Relaxed structures from a DFT study of gaseous MeNO2; name: nitromethane

They can include metastable forms and fragments. An ion may have rearranged or come apart. Learned potentials proposed many of the starting structures.

The neutral form of the molecule with SMILES C[N+]([O-])=O (1 C, 3 H, 1 N and 2 O atoms, singlet), relaxed in ωB97X-D3(BJ):
7
pbc="F F F"
C -0.648 -0.086 0.075
N 0.821 0.129 -0.08
O 1.553 -0.546 0.611
O 1.18 0.942 -0.904
H -1.156 0.826 -0.226
H -0.839 -0.356 1.11
H -0.911 -0.91 -0.587

The cation of the molecule with SMILES C[N+]([O-])=O (1 C, 3 H, 1 N and 2 O atoms, charge +1, doublet), relaxed in ωB97X-D3(BJ):
7
pbc="F F F"
C -0.682 0.026 0.027
N 0.803 -0.094 0.004
O 1.45 -0.943 0.47
O 1.397 0.885 -0.616
H -0.958 0.927 -0.526
H -0.954 0.085 1.084
H -1.057 -0.887 -0.443

The anion of the molecule with SMILES C[N+]([O-])=O (1 C, 3 H, 1 N and 2 O atoms, charge -1, doublet), relaxed in ωB97X-D3(BJ):
7
pbc="F F F"
C -0.625 0.054 0.075
N 0.833 0.095 0.051
O 1.409 -0.892 0.669
O 1.339 0.631 -1.018
H -1.015 1.021 -0.248
H -0.959 -0.183 1.087
H -0.982 -0.728 -0.615

The neutral form of the molecule with SMILES [CH2][N+](=O)[O-] (1 C, 2 H, 1 N and 2 O atoms, doublet), relaxed in ωB97X-D3(BJ):
6
pbc="F F F"
C 0.727 -0.064 0.061
N -0.676 0.06 -0.057
O -1.117 1.155 -0.378
O -1.348 -0.936 0.17
H 1.309 0.822 -0.136
H 1.105 -1.036 0.339

The cation of the molecule with SMILES [CH2][N+](=O)[O-] (1 C, 2 H, 1 N and 2 O atoms, charge +1, singlet), relaxed in ωB97X-D3(BJ):
6
pbc="F F F"
C 0.611 -0.192 0.073
N -0.693 0.305 -0.193
O -1.496 0.92 -0.738
O -0.677 -0.506 0.816
H 1.287 0.471 0.607
H 0.968 -0.998 -0.564

The anion of the molecule with SMILES [CH2][N+](=O)[O-] (1 C, 2 H, 1 N and 2 O atoms, charge -1, singlet), relaxed in ωB97X-D3(BJ):
6
pbc="F F F"
C 0.71 -0.073 -0.01
N -0.615 0.063 0.009
O -1.148 1.192 -0.238
O -1.358 -0.935 0.273
H 1.298 0.801 -0.24
H 1.114 -1.049 0.205
